Relaxed structures from a DFT study of the MnP-type NiSi(010) / C11b MoSi2(110) junction

They can include metastable forms and reference structures, such as a clean host or a free molecule. Learned potentials proposed many of the starting structures, and made any amorphous part.

The stack (40 Mo, 70 Ni and 150 Si atoms), relaxed in r2SCAN under constraints:
260
Lattice="11.7924 0 0 1.2675 12.0417 0 0 0 35" pbc="T T F"
Si 10.081 0.249 6.5
Ni 6.314 0.539 6.5
Si 1.489 0.639 6.5
Ni 3.729 1.165 6.5
Si 5.617 2.657 6.5
Ni 1.851 2.948 6.5
Si 8.818 3.047 6.5
Ni 11.057 3.574 6.5
Si 1.154 5.066 6.5
Ni 9.18 5.356 6.5
Si 4.354 5.455 6.5
Ni 6.594 5.982 6.5
Si 8.483 7.474 6.5
Ni 4.716 7.764 6.5
Si 11.683 7.864 6.5
Ni 2.131 8.39 6.5
Si 4.019 9.882 6.5
Ni 12.045 10.173 6.5
Si 7.22 10.272 6.5
Ni 9.459 10.799 6.5
Ni 0.001 0.012 8.177
Si 8.027 0.302 8.177
Ni 9.915 1.794 8.177
Si 0.362 2.321 8.177
Ni 7.329 2.421 8.177
Si 3.563 2.711 8.177
Ni 5.452 4.203 8.177
Si 7.691 4.73 8.177
Ni 2.866 4.829 8.177
Si 10.892 5.119 8.177
Ni 0.988 6.611 8.177
Si 3.228 7.138 8.177
Ni 10.195 7.237 8.177
Si 6.429 7.527 8.177
Ni 8.317 9.019 8.177
Si 10.557 9.546 8.177
Ni 5.731 9.646 8.177
Si 1.965 9.936 8.177
Ni 3.854 11.428 8.177
Si 6.093 11.955 8.177
Si 10.081 0.249 9.855
Ni 6.314 0.539 9.855
Si 1.489 0.639 9.855
Ni 3.729 1.165 9.855
Si 5.617 2.657 9.855
Ni 1.851 2.948 9.855
Si 8.818 3.047 9.855
Ni 11.057 3.574 9.855
Si 1.154 5.066 9.855
Ni 9.18 5.356 9.855
Si 4.354 5.455 9.855
Ni 6.594 5.982 9.855
Si 8.483 7.474 9.855
Ni 4.716 7.764 9.855
Si 11.683 7.864 9.855
Ni 2.131 8.39 9.855
Si 4.019 9.882 9.855
Ni 12.045 10.173 9.855
Si 7.22 10.272 9.855
Ni 9.459 10.799 9.855
Ni 11.773 0.025 11.53
Si 8.022 0.302 11.54
Ni 9.904 1.788 11.542
Si 0.362 2.315 11.522
Ni 7.333 2.416 11.534
Si 3.577 2.724 11.526
Ni 5.459 4.204 11.547
Si 7.708 4.707 11.537
Ni 2.871 4.837 11.526
Si 10.912 5.118 11.517
Ni 0.992 6.604 11.517
Si 3.245 7.134 11.521
Ni 10.187 7.227 11.505
Si 6.432 7.538 11.521
Ni 8.313 9.026 11.525
Si 10.547 9.552 11.528
Ni 5.726 9.655 11.523
Si 1.955 9.955 11.508
Ni 3.839 11.441 11.532
Si 6.088 11.967 11.545
Ni 2.104 8.366 13.142
Si 10.048 0.257 13.242
Ni 6.312 0.521 13.217
Si 1.481 0.666 13.207
Ni 3.725 1.203 13.209
Si 5.623 2.618 13.205
Ni 1.856 2.956 13.194
Ni 11.095 3.565 13.186
Si 1.199 5.074 13.227
Ni 9.221 5.319 13.183
Si 4.359 5.495 13.212
Ni 6.615 5.996 13.2
Si 8.506 7.46 13.191
Ni 4.738 7.779 13.195
Si 11.671 7.849 13.162
Si 3.953 9.854 13.177
Ni 12.037 10.171 13.192
Si 7.218 10.304 13.186
Ni 9.459 10.82 13.231
Si 8.853 2.972 13.266
Ni 11.77 0.014 14.808
Ni 5.488 4.214 14.771
Si 7.723 4.725 14.785
Ni 10.215 7.187 14.832
Ni 8.342 9.029 14.845
Si 10.562 9.536 14.816
Ni 5.71 9.703 14.788
Ni 3.77 11.398 14.763
Si 0.304 2.317 14.905
Si 10.952 5.031 14.924
Ni 0.982 6.632 14.881
Si 3.166 7.235 14.885
Si 6.48 7.588 14.852
Si 1.911 9.866 14.894
Ni 9.865 1.673 15.033
Ni 7.365 2.345 14.953
Si 3.469 2.749 14.956
Ni 2.962 4.945 14.974
Si 5.936 12.039 14.968
Si 7.979 0.121 15.14
Si 1.6 0.625 16.385
Si 5.613 2.681 16.411
Ni 9.28 5.287 16.365
Si 11.768 8.175 16.355
Si 4.626 8.458 16.37
Si 7.192 10.317 16.393
Si 1.181 5.093 16.456
Si 8.514 7.403 16.466
Ni 6.173 0.532 16.577
Si 8.828 3.035 16.621
Si 4.62 5.41 16.645
Si 11.347 11.944 16.635
Ni 1.685 2.878 16.658
Ni 2.207 8.429 16.733
Ni 11.097 3.475 16.766
Ni 9.588 10.289 16.769
Ni 3.722 1.512 16.868
Ni 6.917 4.531 16.94
Ni 6.312 6.926 17.021
Ni 1.608 10.857 16.963
Si 7.043 1.217 18.633
Si 0.319 2.23 18.618
Si 10.224 4.431 18.623
Mo 11.81 9.184 18.64
Si 4.579 0.581 18.721
Mo 9.592 1.725 18.711
Si 2.788 2.757 18.728
Si 3.482 5.212 18.727
Mo 8.487 6.317 18.743
Si 11.07 6.751 18.746
Si 1.783 7.155 18.656
Mo 4.27 7.765 18.744
Si 6.753 8.371 18.742
Si 9.299 8.753 18.651
Si 2.603 9.75 18.667
Si 5.02 10.266 18.718
Si 10.031 11.372 18.729
Mo 2.052 0.214 18.788
Mo 5.277 3.229 18.812
Si 7.782 3.607 18.813
Mo 0.986 4.748 18.807
Mo 7.555 10.759 18.769
Si 12.609 11.87 18.781
Si 6.049 5.677 18.865
Si 8.317 1.48 20.949
Si 10.794 2.007 20.934
Si 10.579 9.005 20.923
Si 1.267 9.498 20.906
Mo 11.32 11.506 20.938
Si 3.28 0.473 20.976
Mo 5.794 0.97 20.971
Mo 1.517 2.477 20.981
Si 4.021 2.975 20.993
Si 6.521 3.473 21.005
Mo 9.043 4.002 20.96
Si 11.546 4.487 20.973
Si 2.252 4.981 21
Mo 4.772 5.495 20.984
Si 7.306 6.009 20.998
Si 9.78 6.515 20.968
Mo 12.308 7.008 20.973
Si 3.023 7.499 20.963
Si 5.514 8.007 20.966
Mo 8.05 8.509 20.967
Mo 3.774 10 20.983
Si 6.301 10.498 20.981
Si 8.805 11.007 20.982
Si 2.058 12.016 20.986
Mo 2.018 0.222 23.246
Si 4.545 0.723 23.236
Si 7.029 1.224 23.236
Mo 9.549 1.727 23.229
Si 0.275 2.229 23.232
Si 2.756 2.73 23.238
Mo 5.284 3.236 23.25
Si 7.811 3.738 23.238
Si 10.288 4.239 23.243
Mo 1.015 4.742 23.246
Si 6.023 5.745 23.247
Mo 8.551 6.245 23.245
Si 11.073 6.752 23.23
Si 1.758 7.254 23.236
Mo 4.284 7.745 23.245
Si 6.81 8.253 23.234
Si 9.294 8.755 23.231
Mo 11.81 9.262 23.235
Si 2.537 9.755 23.231
Si 5.022 10.257 23.239
Mo 7.551 10.761 23.242
Si 10.078 11.259 23.237
Si 12.555 11.76 23.232
Si 3.537 5.245 23.255
Si 3.259 0.474 25.503
Mo 5.783 0.976 25.503
Si 8.307 1.478 25.503
Si 10.788 1.979 25.503
Mo 1.52 2.481 25.503
Si 4.043 2.983 25.503
Si 6.524 3.484 25.503
Mo 9.048 3.986 25.503
Si 11.572 4.488 25.503
Si 2.261 4.989 25.503
Mo 4.785 5.491 25.503
Si 7.308 5.993 25.503
Si 9.789 6.494 25.503
Mo 12.313 6.997 25.503
Si 3.045 7.499 25.503
Si 5.526 8 25.503
Mo 8.049 8.502 25.503
Si 10.573 9.004 25.503
Si 1.262 9.505 25.503
Mo 3.786 10.007 25.503
Si 6.31 10.509 25.503
Si 8.791 11.01 25.503
Mo 11.314 11.512 25.503
Si 2.046 12.014 25.503
Mo 2.019 0.223 27.77
Si 4.543 0.725 27.77
Si 7.024 1.226 27.77
Mo 9.548 1.728 27.77
Si 0.279 2.23 27.77
Si 2.76 2.731 27.77
Mo 5.284 3.234 27.77
Si 7.808 3.736 27.77
Si 10.289 4.237 27.77
Mo 1.02 4.739 27.77
Si 3.544 5.241 27.77
Si 6.025 5.742 27.77
Mo 8.549 6.244 27.77
Si 11.073 6.746 27.77
Si 1.761 7.247 27.77
Mo 4.285 7.749 27.77
Si 6.809 8.251 27.77
Si 9.29 8.752 27.77
Mo 11.814 9.254 27.77
Si 2.545 9.756 27.77
Si 5.026 10.258 27.77
Mo 7.55 10.76 27.77
Si 10.074 11.262 27.77
Si 12.555 11.763 27.77

The stack (40 Mo, 69 Ni and 149 Si atoms), relaxed in r2SCAN under constraints:
258
Lattice="11.7924 0 0 1.2675 12.0417 0 0 0 35" pbc="T T F"
Si 10.081 0.249 6.5
Ni 6.314 0.539 6.5
Si 1.489 0.639 6.5
Ni 3.729 1.165 6.5
Si 5.617 2.657 6.5
Ni 1.851 2.948 6.5
Si 8.818 3.047 6.5
Ni 11.057 3.574 6.5
Si 1.154 5.066 6.5
Ni 9.18 5.356 6.5
Si 4.354 5.455 6.5
Ni 6.594 5.982 6.5
Si 8.483 7.474 6.5
Ni 4.716 7.764 6.5
Si 11.683 7.864 6.5
Ni 2.131 8.39 6.5
Si 4.019 9.882 6.5
Ni 12.045 10.173 6.5
Si 7.22 10.272 6.5
Ni 9.459 10.799 6.5
Ni 0.001 0.012 8.177
Si 8.027 0.302 8.177
Ni 9.915 1.794 8.177
Si 0.362 2.321 8.177
Ni 7.329 2.421 8.177
Si 3.563 2.711 8.177
Ni 5.452 4.203 8.177
Si 7.691 4.73 8.177
Ni 2.866 4.829 8.177
Si 10.892 5.119 8.177
Ni 0.988 6.611 8.177
Si 3.228 7.138 8.177
Ni 10.195 7.237 8.177
Si 6.429 7.527 8.177
Ni 8.317 9.019 8.177
Si 10.557 9.546 8.177
Ni 5.731 9.646 8.177
Si 1.965 9.936 8.177
Ni 3.854 11.428 8.177
Si 6.093 11.955 8.177
Si 10.081 0.249 9.855
Ni 6.314 0.539 9.855
Si 1.489 0.639 9.855
Ni 3.729 1.165 9.855
Si 5.617 2.657 9.855
Ni 1.851 2.948 9.855
Si 8.818 3.047 9.855
Ni 11.057 3.574 9.855
Si 1.154 5.066 9.855
Ni 9.18 5.356 9.855
Si 4.354 5.455 9.855
Ni 6.594 5.982 9.855
Si 8.483 7.474 9.855
Ni 4.716 7.764 9.855
Si 11.683 7.864 9.855
Ni 2.131 8.39 9.855
Si 4.019 9.882 9.855
Ni 12.045 10.173 9.855
Si 7.22 10.272 9.855
Ni 9.459 10.799 9.855
Ni 11.792 0.007 11.54
Si 8.017 0.339 11.513
Ni 9.917 1.811 11.524
Si 0.356 2.317 11.528
Si 3.587 2.724 11.509
Ni 5.449 4.21 11.527
Si 7.693 4.74 11.523
Ni 2.853 4.813 11.524
Si 10.897 5.126 11.53
Ni 0.972 6.606 11.52
Si 3.219 7.09 11.5
Ni 10.183 7.239 11.523
Si 6.446 7.533 11.523
Ni 8.323 9.017 11.526
Si 10.589 9.529 11.545
Ni 5.727 9.654 11.521
Si 1.948 9.94 11.525
Ni 3.86 11.425 11.519
Si 6.113 11.967 11.539
Ni 7.327 2.445 11.552
Ni 1.861 2.922 13.148
Ni 4.699 7.725 13.132
Ni 2.142 8.358 13.135
Ni 9.459 10.815 13.121
Si 10.07 0.201 13.171
Si 1.537 0.603 13.203
Ni 3.754 1.194 13.175
Si 8.829 3.074 13.227
Ni 11.055 3.612 13.229
Si 1.151 5.052 13.196
Ni 9.18 5.377 13.182
Ni 6.588 5.97 13.188
Si 8.449 7.472 13.243
Si 11.672 7.834 13.22
Si 3.992 9.849 13.201
Si 7.24 10.32 13.153
Ni 6.307 0.58 13.262
Si 5.618 2.719 13.253
Si 4.343 5.384 13.257
Ni 12.045 10.107 13.306
Ni 9.965 1.723 14.811
Si 0.372 2.311 14.759
Ni 2.791 4.795 14.846
Ni 1.025 6.623 14.82
Si 3.264 7.041 14.828
Ni 8.327 9.101 14.803
Ni 5.797 9.683 14.781
Ni 1.317 11.914 14.819
Si 8.017 0.347 14.878
Ni 7.34 2.472 14.855
Si 3.639 2.69 14.949
Si 7.631 4.778 14.927
Ni 10.219 7.268 14.919
Si 6.097 7.397 14.91
Si 10.486 9.843 14.948
Ni 3.822 11.3 14.933
Si 6.025 12.02 14.9
Ni 5.415 4.207 14.977
Si 1.928 9.695 15
Si 10.745 5.076 15.06
Si 8.316 7.427 16.248
Si 9.005 3.036 16.346
Si 4.125 9.46 16.331
Si 1.473 0.668 16.403
Ni 1.909 2.933 16.353
Si 0.923 4.921 16.438
Si 7.303 10.562 16.469
Si 11.608 12.037 16.523
Si 5.634 2.516 16.58
Si 11.861 7.705 16.611
Ni 3.784 1.034 16.695
Ni 8.984 5.298 16.691
Ni 6.582 6.031 16.687
Ni 2.317 7.986 16.694
Ni 9.454 11.301 16.819
Ni 11.285 2.249 16.922
Ni 6.247 8.499 16.925
Ni 9.967 8.916 16.875
Si 2.518 4.119 18.355
Si 3.303 6.534 18.479
Mo 5.979 0.113 18.567
Si 8.468 0.718 18.582
Si 11.782 3.711 18.634
Mo 5.039 4.544 18.632
Si 7.535 5.016 18.581
Si 5.69 7.044 18.585
Si 1.448 8.808 18.633
Si 4.712 11.594 18.57
Mo 1.708 1.543 18.668
Si 4.192 2.177 18.654
Si 6.808 2.618 18.662
Mo 9.291 3.147 18.721
Si 10.06 5.612 18.679
Mo 0.77 6.161 18.652
Mo 8.282 7.536 18.691
Mo 3.967 9.174 18.706
Si 6.454 9.741 18.724
Si 9.015 10.059 18.693
Mo 11.485 10.653 18.675
Si 2.242 11.128 18.667
Si 11.019 1.022 18.761
Si 10.766 8.006 18.762
Si 7.226 0.346 20.847
Si 3.756 4.366 20.822
Si 6.228 4.857 20.84
Si 2.002 6.374 20.841
Si 6.018 11.904 20.838
Mo 9.743 0.845 20.894
Si 0.495 1.356 20.911
Si 2.971 1.859 20.881
Mo 5.495 2.344 20.869
Si 8.021 2.858 20.915
Si 10.532 3.362 20.91
Mo 1.243 3.863 20.866
Mo 8.761 5.36 20.897
Si 11.307 5.868 20.899
Mo 4.495 6.868 20.878
Si 6.996 7.357 20.854
Si 9.493 7.863 20.923
Mo 12.025 8.388 20.902
Si 2.744 8.86 20.891
Si 5.233 9.369 20.91
Mo 7.757 9.887 20.882
Si 10.276 10.388 20.885
Si 12.763 10.89 20.902
Mo 3.503 11.389 20.899
Mo 5.995 0.096 23.148
Si 4.255 2.106 23.144
Si 6.732 2.606 23.148
Si 11.796 3.613 23.141
Si 2.48 4.114 23.138
Mo 4.996 4.608 23.143
Si 7.514 5.114 23.145
Si 10.003 5.614 23.15
Si 3.257 6.616 23.139
Si 5.736 7.116 23.136
Si 4.745 11.64 23.148
Si 8.511 0.598 23.157
Si 10.999 1.103 23.158
Mo 1.734 1.607 23.16
Mo 9.264 3.104 23.161
Mo 0.738 6.12 23.155
Mo 8.256 7.627 23.159
Si 10.786 8.126 23.159
Si 1.48 8.625 23.161
Mo 4 9.129 23.162
Si 6.521 9.631 23.156
Si 9.002 10.133 23.156
Mo 11.526 10.635 23.161
Si 2.262 11.136 23.152
Si 7.237 0.349 25.416
Mo 9.761 0.851 25.416
Si 0.493 1.353 25.416
Si 2.974 1.854 25.416
Mo 5.498 2.356 25.416
Si 8.021 2.858 25.416
Si 10.502 3.359 25.416
Mo 1.234 3.861 25.416
Si 3.758 4.363 25.416
Si 6.239 4.864 25.416
Mo 8.763 5.366 25.416
Si 11.286 5.868 25.416
Si 1.975 6.37 25.416
Mo 4.499 6.872 25.416
Si 7.023 7.374 25.416
Si 9.504 7.875 25.416
Mo 12.028 8.377 25.416
Si 2.759 8.879 25.416
Si 5.24 9.38 25.416
Mo 7.764 9.882 25.416
Si 10.288 10.384 25.416
Si 12.769 10.885 25.416
Mo 3.5 11.387 25.416
Si 6.024 11.889 25.416
Mo 5.997 0.098 27.682
Si 8.521 0.6 27.682
Si 11.002 1.101 27.682
Mo 1.733 1.603 27.682
Si 4.257 2.105 27.682
Si 6.738 2.607 27.682
Mo 9.262 3.109 27.682
Si 11.786 3.611 27.682
Si 2.474 4.112 27.682
Mo 4.998 4.614 27.682
Si 7.522 5.116 27.682
Si 10.003 5.617 27.682
Mo 0.735 6.119 27.682
Si 3.258 6.621 27.682
Si 5.739 7.122 27.682
Mo 8.263 7.624 27.682
Si 10.787 8.126 27.682
Si 1.476 8.627 27.682
Mo 4 9.129 27.682
Si 6.523 9.632 27.682
Si 9.004 10.133 27.682
Mo 11.528 10.635 27.682
Si 2.26 11.137 27.682
Si 4.741 11.638 27.682

One of the parted halves (70 Ni and 70 Si atoms), relaxed in r2SCAN with the first 60 atoms held:
140
Lattice="11.7924 0 0 1.2675 12.0417 0 0 0 35" pbc="T T F"
Si 10.081 0.249 6.5
Ni 6.314 0.539 6.5
Si 1.489 0.639 6.5
Ni 3.729 1.165 6.5
Si 5.617 2.657 6.5
Ni 1.851 2.948 6.5
Si 8.818 3.047 6.5
Ni 11.057 3.574 6.5
Si 1.154 5.066 6.5
Ni 9.18 5.356 6.5
Si 4.354 5.455 6.5
Ni 6.594 5.982 6.5
Si 8.483 7.474 6.5
Ni 4.716 7.764 6.5
Si 11.683 7.864 6.5
Ni 2.131 8.39 6.5
Si 4.019 9.882 6.5
Ni 12.045 10.173 6.5
Si 7.22 10.272 6.5
Ni 9.459 10.799 6.5
Ni 0.001 0.012 8.177
Si 8.027 0.302 8.177
Ni 9.915 1.794 8.177
Si 0.362 2.321 8.177
Ni 7.329 2.421 8.177
Si 3.563 2.711 8.177
Ni 5.452 4.203 8.177
Si 7.691 4.73 8.177
Ni 2.866 4.829 8.177
Si 10.892 5.119 8.177
Ni 0.988 6.611 8.177
Si 3.228 7.138 8.177
Ni 10.195 7.237 8.177
Si 6.429 7.527 8.177
Ni 8.317 9.019 8.177
Si 10.557 9.546 8.177
Ni 5.731 9.646 8.177
Si 1.965 9.936 8.177
Ni 3.854 11.428 8.177
Si 6.093 11.955 8.177
Si 10.081 0.249 9.855
Ni 6.314 0.539 9.855
Si 1.489 0.639 9.855
Ni 3.729 1.165 9.855
Si 5.617 2.657 9.855
Ni 1.851 2.948 9.855
Si 8.818 3.047 9.855
Ni 11.057 3.574 9.855
Si 1.154 5.066 9.855
Ni 9.18 5.356 9.855
Si 4.354 5.455 9.855
Ni 6.594 5.982 9.855
Si 8.483 7.474 9.855
Ni 4.716 7.764 9.855
Si 11.683 7.864 9.855
Ni 2.131 8.39 9.855
Si 4.019 9.882 9.855
Ni 12.045 10.173 9.855
Si 7.22 10.272 9.855
Ni 9.459 10.799 9.855
Ni 11.785 0.017 11.527
Si 8.033 0.312 11.517
Ni 9.906 1.795 11.533
Si 0.36 2.311 11.518
Ni 7.323 2.426 11.528
Si 3.57 2.72 11.517
Ni 5.443 4.203 11.533
Si 7.69 4.719 11.518
Ni 2.859 4.834 11.527
Si 10.898 5.128 11.517
Ni 0.98 6.612 11.532
Si 3.225 7.128 11.518
Ni 10.188 7.243 11.527
Si 6.435 7.537 11.517
Ni 8.309 9.02 11.532
Si 10.555 9.536 11.518
Ni 5.725 9.651 11.528
Si 1.971 9.945 11.517
Ni 3.846 11.429 11.533
Si 6.091 11.945 11.519
Si 10.076 0.239 13.209
Ni 6.318 0.539 13.171
Si 1.484 0.646 13.215
Ni 3.726 1.165 13.17
Si 5.613 2.647 13.209
Ni 1.855 2.947 13.169
Si 8.814 3.054 13.215
Ni 11.056 3.573 13.17
Si 1.149 5.055 13.208
Ni 9.184 5.355 13.17
Si 4.35 5.463 13.213
Ni 6.592 5.982 13.17
Si 8.478 7.464 13.208
Ni 4.72 7.764 13.169
Si 11.678 7.872 13.214
Ni 2.128 8.391 13.171
Si 4.013 9.873 13.209
Ni 12.049 10.172 13.171
Si 7.216 10.279 13.215
Ni 9.458 10.798 13.171
Ni 0.008 0.031 14.887
Si 8.017 0.315 14.87
Ni 9.917 1.785 14.856
Si 0.348 2.331 14.87
Ni 7.338 2.439 14.885
Si 3.552 2.724 14.869
Ni 5.453 4.194 14.855
Si 7.676 4.739 14.87
Ni 2.873 4.847 14.882
Si 10.882 5.132 14.869
Ni 0.989 6.602 14.853
Si 3.213 7.147 14.868
Ni 10.202 7.255 14.885
Si 6.418 7.539 14.869
Ni 8.318 9.01 14.856
Si 10.541 9.555 14.87
Ni 5.739 9.663 14.883
Si 1.955 9.949 14.871
Ni 3.854 11.419 14.856
Si 6.078 11.963 14.87
Ni 6.331 0.532 16.383
Ni 3.761 1.165 16.421
Ni 1.868 2.944 16.384
Ni 11.092 3.574 16.422
Ni 9.197 5.349 16.383
Ni 6.624 5.98 16.422
Ni 4.732 7.757 16.383
Ni 2.164 8.388 16.421
Ni 12.061 10.165 16.384
Ni 9.491 10.797 16.422
Si 9.992 0.206 16.503
Si 1.537 0.713 16.494
Si 5.529 2.614 16.5
Si 8.868 3.119 16.492
Si 1.067 5.026 16.503
Si 4.399 5.527 16.493
Si 8.392 7.43 16.501
Si 11.732 7.933 16.493
Si 3.932 9.839 16.5
Si 7.267 10.344 16.491

One of the parted halves (40 Mo and 80 Si atoms), relaxed in r2SCAN with the first 48 atoms held:
120
Lattice="11.7924 0 0 1.2675 12.0417 0 0 0 35" pbc="T T F"
Mo 9.784 0.129 25.615
Si 0.516 0.631 25.615
Si 2.997 1.132 25.615
Mo 5.521 1.634 25.615
Si 8.044 2.136 25.615
Si 10.525 2.638 25.615
Mo 1.257 3.14 25.615
Si 3.781 3.642 25.615
Si 6.262 4.143 25.615
Mo 8.786 4.645 25.615
Si 11.309 5.147 25.615
Si 1.998 5.648 25.615
Mo 4.522 6.15 25.615
Si 7.046 6.652 25.615
Si 9.527 7.153 25.615
Mo 12.05 7.655 25.615
Si 2.782 8.157 25.615
Si 5.263 8.658 25.615
Mo 7.787 9.16 25.615
Si 10.311 9.663 25.615
Si 12.792 10.164 25.615
Mo 3.523 10.666 25.615
Si 6.047 11.168 25.615
Si 8.528 11.669 25.615
Si 11.025 0.38 27.881
Mo 1.756 0.882 27.881
Si 4.28 1.384 27.881
Si 6.761 1.885 27.881
Mo 9.285 2.387 27.881
Si 11.809 2.889 27.881
Si 2.497 3.39 27.881
Mo 5.021 3.892 27.881
Si 7.545 4.394 27.881
Si 10.026 4.895 27.881
Mo 0.758 5.397 27.881
Si 3.281 5.9 27.881
Si 5.762 6.401 27.881
Mo 8.286 6.903 27.881
Si 10.81 7.405 27.881
Si 1.499 7.906 27.881
Mo 4.022 8.408 27.881
Si 6.546 8.91 27.881
Si 9.027 9.411 27.881
Mo 11.551 9.913 27.881
Si 2.283 10.415 27.881
Si 4.764 10.916 27.881
Mo 7.287 11.418 27.881
Si 9.811 11.92 27.881
Si 10.99 0.383 18.817
Si 4.314 1.375 18.82
Si 6.726 1.889 18.821
Si 11.844 2.878 18.819
Si 2.463 3.394 18.819
Si 7.58 4.384 18.819
Si 9.991 4.899 18.819
Si 3.316 5.891 18.82
Si 5.728 6.404 18.82
Si 10.846 7.395 18.819
Si 1.465 7.907 18.819
Si 6.582 8.901 18.818
Si 8.992 9.414 18.818
Si 2.317 10.406 18.822
Si 4.73 10.92 18.821
Si 9.848 11.91 18.817
Mo 1.757 0.877 18.906
Mo 9.285 2.385 18.907
Mo 5.021 3.889 18.906
Mo 0.757 5.392 18.906
Mo 8.286 6.899 18.907
Mo 4.023 8.406 18.906
Mo 11.552 9.908 18.906
Mo 7.288 11.417 18.906
Mo 9.785 0.126 21.108
Si 0.52 0.629 21.062
Si 2.994 1.13 21.062
Mo 5.521 1.632 21.11
Si 8.048 2.134 21.062
Si 10.522 2.635 21.062
Mo 1.257 3.137 21.109
Si 3.784 3.64 21.062
Si 6.258 4.14 21.062
Mo 8.786 4.642 21.109
Si 11.313 5.144 21.062
Si 1.995 5.645 21.062
Mo 4.522 6.148 21.11
Si 7.049 6.65 21.062
Si 9.523 7.15 21.062
Mo 12.051 7.652 21.109
Si 2.786 8.155 21.062
Si 5.26 8.656 21.062
Mo 7.787 9.158 21.109
Si 10.315 9.66 21.062
Si 12.789 10.161 21.062
Mo 3.524 10.664 21.11
Si 6.051 11.165 21.063
Si 8.525 11.666 21.062
Si 11.031 0.379 23.345
Si 4.274 1.382 23.346
Si 6.768 1.885 23.346
Si 11.803 2.887 23.345
Si 2.504 3.39 23.346
Si 7.539 4.393 23.345
Si 10.033 4.895 23.345
Si 3.275 5.898 23.346
Si 5.769 6.4 23.346
Si 10.804 7.403 23.345
Si 1.505 7.905 23.345
Si 6.54 8.908 23.345
Si 9.034 9.411 23.345
Si 2.277 10.414 23.346
Si 4.77 10.916 23.346
Si 9.805 11.918 23.345
Mo 1.756 0.881 23.36
Mo 9.285 2.386 23.36
Mo 5.022 3.891 23.36
Mo 0.758 5.397 23.36
Mo 8.287 6.901 23.36
Mo 4.023 8.407 23.36
Mo 11.551 9.912 23.36
Mo 7.288 11.417 23.36
